Relaxed surfaces of Cs3Ag3Bi2 (R-3m)

Miller indices refer to the conventional cell with roughly a = 6.7 Å, c = 23.6 Å. A slab's termination, or an adsorbate's site, needn't be the most stable one. Unless it was free, the lattice is the bulk crystal's, which may come from another functional.

A (01-15) slab (9 Ag, 6 Bi and 9 Cs atoms), relaxed in r2SCAN with the first 8 atoms held:
24
Lattice="6.7747 0 0 3.3874 12.5444 0 0 0 26.505" pbc="T T F"
Bi 3.387 6.486 11.865
Cs 3.387 12.03 12.52
Cs 3.387 2.222 12.802
Ag 5.081 8.494 12.802
Ag 8.468 8.494 12.802
Cs 6.775 4.957 13.085
Bi 6.775 10.501 13.74
Ag 3.387 6.207 14.64
Cs 3.387 2.958 7.963
Bi 6.775 11.149 8.235
Cs 3.387 9.551 8.963
Ag 1.511 0.363 9.36
Ag 5.263 0.363 9.36
Cs 6.775 6.903 9.646
Bi 6.775 2.593 10.147
Ag 6.775 10.83 10.959
Bi 6.775 1.923 15.688
Cs 3.387 9.94 15.861
Ag 1.92 3.998 16.169
Ag 4.855 3.998 16.169
Cs 6.775 7.393 16.355
Cs 3.387 0.826 17.272
Bi 3.387 5.965 17.472
Ag 6.775 3.403 18.038

A (01-15) slab (18 Ag, 12 Bi and 18 Cs atoms), relaxed in r2SCAN with the first 18 atoms held:
48
Lattice="12.9937 0 0 -3.5322 13.0809 0 0 0 27.4052" pbc="T T F"
Ag 2.712 0.732 11.865
Ag 0.946 7.273 11.865
Bi 10.677 2.883 12.765
Bi 8.911 9.424 12.765
Cs 3.036 4.328 13.42
Cs 1.269 10.869 13.42
Ag 0.063 1.771 13.703
Cs 6.56 1.771 13.703
Ag -0.82 5.042 13.703
Ag -1.703 8.312 13.703
Cs 4.794 8.312 13.703
Ag -2.586 11.582 13.703
Cs 8.318 5.755 13.985
Cs 6.552 12.295 13.985
Bi 2.443 0.66 14.64
Bi 0.677 7.2 14.64
Ag 10.408 2.81 15.54
Ag 8.641 9.351 15.54
Cs 7.268 1.85 8.358
Cs 5.362 8.486 8.669
Ag 3.898 3.738 8.833
Bi 2.969 0.942 9.028
Bi 1.127 7.451 9.108
Cs -1.168 10.367 10.003
Cs 0.49 3.719 10.087
Ag 2.439 9.723 10.123
Ag 3.325 6.134 10.182
Ag 1.737 12.711 10.162
Cs 8.25 12.799 10.541
Bi 5.896 4.983 10.618
Cs 10.22 6.306 10.568
Bi 4.256 11.743 10.801
Ag 4.817 2.334 10.904
Ag 6.536 7.749 16.502
Bi 3.566 11.421 16.605
Cs 1.134 3.778 16.837
Bi 5.458 5.101 16.787
Cs -0.429 10.365 16.864
Ag 8.029 3.949 17.223
Ag 6.085 10.453 17.243
Ag 8.915 0.36 17.282
Cs 10.864 6.364 17.319
Cs 8.99 12.797 17.402
Bi 10.227 2.632 18.297
Bi 8.385 9.141 18.377
Ag 7.456 6.345 18.573
Cs 5.992 1.597 18.736
Cs 4.085 8.234 19.047

A (02-27) slab (15 Ag, 10 Bi and 15 Cs atoms), relaxed in r2SCAN with the first 13 atoms held:
40
Lattice="6.7747 0 0 3.3874 20.8419 0 0 0 27.2355" pbc="T T F"
Bi 6.775 4.462 12.077
Cs 3.387 19.731 12.41
Cs 6.775 16.988 12.614
Cs 3.387 14.245 12.818
Bi 3.387 8.673 13.151
Ag 3.387 0.393 13.72
Ag 5.081 10.814 13.72
Ag 8.468 10.814 13.72
Bi 6.775 12.956 14.289
Cs 6.775 7.383 14.622
Cs 3.387 4.64 14.826
Cs 6.775 1.897 15.03
Bi 3.387 17.167 15.363
Cs 6.774 16.787 7.625
Bi 6.773 12.649 8.738
Cs 3.388 20.658 8.66
Ag 6.777 3.449 9.534
Ag 4.893 14.573 9.52
Ag 8.655 14.572 9.52
Cs 3.386 11.24 9.804
Bi 3.386 16.908 9.86
Cs 3.388 5.466 10.321
Bi 3.388 0.158 10.876
Cs 6.774 9.011 10.941
Ag 1.779 2.311 11.519
Ag 4.997 2.311 11.516
Ag 6.774 12.898 11.485
Ag 5.321 19.271 15.527
Ag 8.211 19.26 15.491
Ag 3.387 8.721 15.966
Bi 3.396 0.554 16.547
Cs 3.387 12.578 16.527
Cs 6.771 16.365 17.178
Bi 6.774 4.776 17.319
Ag 3.359 19.125 17.395
Cs 6.774 10.295 17.693
Ag 1.635 6.958 17.858
Ag 5.138 6.957 17.857
Bi 3.387 8.94 18.724
Cs 3.386 3.93 19.221
